Relaxed structures from a DFT study of Ge on Si's site next to S on Si's site in Si (Fd-3m)

They can include metastable forms, forms that only their symmetry keeps from distorting, and reference structures, such as a clean host or a free molecule. Many lattices were held, and may come from another functional. Learned potentials proposed many of the starting structures, and made any amorphous part.

A supercell with the defect (1 Ge, 1 S and 214 Si atoms, charge +2), relaxed in r2SCAN:
216
Lattice="16.3327 0 0 0 0 16.3327 0 -16.3327 0" pbc="T T T"
Si 0.682 -15.65 0.681
Si 6.128 -15.652 0.681
Si 11.568 -15.653 0.681
Si 3.404 -12.93 0.68
Si 8.847 -12.93 0.68
Si 14.291 -12.929 0.681
Si 0.681 -10.207 0.682
Si 6.126 -10.209 0.68
Si 11.568 -10.209 0.68
Si 3.404 -7.488 0.679
Si 8.847 -7.488 0.68
Si 14.29 -7.49 0.683
Si 0.681 -4.767 0.68
Si 6.127 -4.766 0.678
Si 11.568 -4.766 0.682
Si 3.406 -2.043 0.68
Si 8.845 -2.044 0.682
Si 14.289 -2.043 0.681
Si 4.767 -14.289 2.039
Si 10.207 -14.29 2.04
Si 15.654 -14.29 2.039
Si 2.045 -11.572 2.043
Si 7.488 -11.568 2.04
Si 12.93 -11.568 2.04
Si 4.766 -8.848 2.039
Si 10.209 -8.848 2.04
Si 15.653 -8.844 2.044
Si 2.043 -6.128 2.038
Si 7.488 -6.126 2.039
Si 12.93 -6.126 2.041
Si 4.767 -3.403 2.037
Si 10.212 -3.404 2.044
Si 15.652 -3.405 2.036
Si 2.045 -0.679 2.035
Si 7.485 -0.68 2.043
Si 12.929 -0.681 2.039
Si 3.404 -15.654 3.398
Si 8.846 -15.652 3.4
Si 14.285 -15.646 3.394
Si 0.679 -12.936 3.407
Si 6.126 -12.93 3.401
Si 11.567 -12.928 3.399
Si 3.404 -10.21 3.4
Si 8.848 -10.209 3.401
Si 14.291 -10.207 3.4
Si 0.685 -7.483 3.405
Si 6.128 -7.489 3.399
Si 11.569 -7.487 3.402
Si 3.412 -4.774 3.392
Si 8.849 -4.766 3.401
Si 14.293 -4.764 3.4
Si 0.683 -2.043 3.388
Si 6.123 -2.047 3.405
Si 11.576 -2.04 3.408
Si 2.047 -3.407 4.737
Si 15.653 -0.68 4.738
Si 2.054 -14.299 4.769
Si 7.488 -14.289 4.76
Si 12.928 -14.289 4.758
Si 4.767 -11.569 4.76
Si 10.208 -11.568 4.762
Si 15.654 -11.564 4.758
Si 2.043 -8.85 4.76
Si 7.489 -8.848 4.762
Si 12.93 -8.847 4.762
Si 4.768 -6.129 4.759
Si 10.209 -6.126 4.762
Si 15.645 -6.123 4.765
Si 7.49 -3.403 4.76
Si 12.94 -3.413 4.772
Si 4.764 -0.671 4.763
Si 10.204 -0.682 4.758
Si 0.65 -15.657 6.123
Si 6.129 -15.654 6.124
Si 11.557 -15.646 6.11
Si 3.403 -12.928 6.124
Si 8.847 -12.93 6.123
Si 14.285 -12.918 6.11
Si 0.681 -10.208 6.121
Si 6.127 -10.21 6.123
Si 11.569 -10.208 6.123
Si 3.412 -7.497 6.115
Si 8.849 -7.488 6.123
Si 14.293 -7.49 6.125
Si 0.718 -4.774 6.114
Si 6.136 -4.774 6.115
Si 11.568 -4.763 6.126
Si 3.415 -2.079 6.112
Si 8.848 -2.043 6.122
Si 14.298 -2.01 6.125
Si 15.633 -3.445 7.447
Si 2.086 -0.66 7.442
Si 4.758 -14.299 7.473
Si 10.207 -14.29 7.484
Si 15.656 -14.26 7.474
Si 2.045 -11.564 7.482
Si 7.484 -11.572 7.483
Si 12.93 -11.567 7.484
Si 15.652 -8.852 7.483
Si 4.767 -8.85 7.484
Si 10.213 -8.844 7.483
Si 2.047 -6.151 7.481
Si 7.49 -6.128 7.484
Si 12.94 -6.117 7.475
Si 4.791 -3.407 7.48
Si 10.204 -3.405 7.483
Si 7.492 -0.679 7.482
Si 12.9 -0.682 7.474
Si 8.847 -15.651 8.846
Si 14.252 -15.613 8.781
Si 0.681 -12.915 8.846
Si 6.12 -12.936 8.849
Si 11.566 -12.928 8.841
Si 3.406 -10.208 8.846
Si 8.845 -10.207 8.846
Si 14.289 -10.208 8.846
Si 0.682 -7.5 8.845
Si 6.122 -7.483 8.842
Si 11.575 -7.481 8.85
Si 3.413 -4.774 8.809
Si 8.847 -4.767 8.846
S 0.722 -2.075 8.806
Si 6.139 -2.043 8.844
Si 11.555 -2.042 8.847
Si 3.404 -15.657 8.878
Si 14.296 -4.765 8.881
Si 2.053 -14.261 10.204
Si 7.488 -14.29 10.206
Si 12.922 -14.283 10.22
Si 4.769 -11.564 10.206
Si 10.207 -11.568 10.208
Si 15.651 -11.563 10.209
Si 2.044 -8.852 10.208
Si 7.483 -8.844 10.207
Si 12.929 -8.85 10.207
Si 15.651 -6.152 10.209
Si 4.762 -6.123 10.215
Si 10.203 -6.131 10.206
Si 2.081 -3.445 10.227
Si 7.491 -3.405 10.208
Si 12.897 -3.416 10.207
Si 4.789 -0.68 10.207
Si 10.202 -0.68 10.209
Ge 15.556 -0.589 10.304
Si 11.562 -15.654 11.568
Si 0.746 -15.613 11.608
Si 6.134 -15.646 11.575
Si 3.417 -12.918 11.575
Si 8.847 -12.929 11.569
Si 14.292 -12.924 11.568
Si 0.681 -10.208 11.571
Si 6.127 -10.207 11.569
Si 11.567 -10.209 11.569
Si 3.402 -7.49 11.567
Si 8.844 -7.49 11.57
Si 14.283 -7.497 11.577
Si 0.646 -4.765 11.564
Si 6.127 -4.764 11.567
Si 11.554 -4.781 11.577
Si 14.249 -2.112 11.611
Si 3.402 -2.01 11.562
Si 8.846 -2.043 11.571
Si 4.769 -14.289 12.932
Si 10.206 -14.289 12.931
Si 15.64 -14.284 12.938
Si 2.043 -11.567 12.93
Si 7.487 -11.568 12.93
Si 12.928 -11.567 12.932
Si 4.766 -8.847 12.93
Si 10.206 -8.848 12.93
Si 15.653 -8.85 12.931
Si 2.052 -6.117 12.92
Si 7.486 -6.126 12.93
Si 12.927 -6.131 12.933
Si 4.756 -3.413 12.92
Si 10.205 -3.405 12.931
Si 7.488 -0.681 12.931
Si 12.922 -0.667 12.938
Si 15.653 -3.416 12.963
Si 2.053 -0.682 12.96
Si 8.846 -15.653 14.292
Si 14.292 -15.654 14.298
Si 3.417 -15.646 14.303
Si 0.686 -12.928 14.293
Si 6.128 -12.928 14.293
Si 11.568 -12.93 14.292
Si 3.404 -10.208 14.292
Si 8.847 -10.209 14.292
Si 14.291 -10.209 14.293
Si 0.677 -7.481 14.285
Si 6.125 -7.487 14.291
Si 11.566 -7.49 14.294
Si 3.402 -4.763 14.292
Si 8.845 -4.766 14.293
Si 14.283 -4.781 14.306
Si 0.68 -2.042 14.305
Si 6.119 -2.04 14.284
Si 11.566 -2.049 14.294
Si 2.044 -8.844 15.647
Si 7.483 -3.404 15.648
Si 2.044 -14.29 15.653
Si 7.488 -14.29 15.652
Si 12.929 -14.289 15.654
Si 4.766 -11.568 15.652
Si 10.208 -11.569 15.652
Si 15.652 -11.568 15.653
Si 7.487 -8.848 15.652
Si 12.93 -8.848 15.654
Si 4.766 -6.126 15.651
Si 10.207 -6.126 15.653
Si 15.654 -6.131 15.657
Si 2.044 -3.405 15.656
Si 12.929 -3.405 15.655
Si 4.77 -0.682 15.656
Si 10.207 -0.679 15.653
Si 15.651 -0.68 15.658
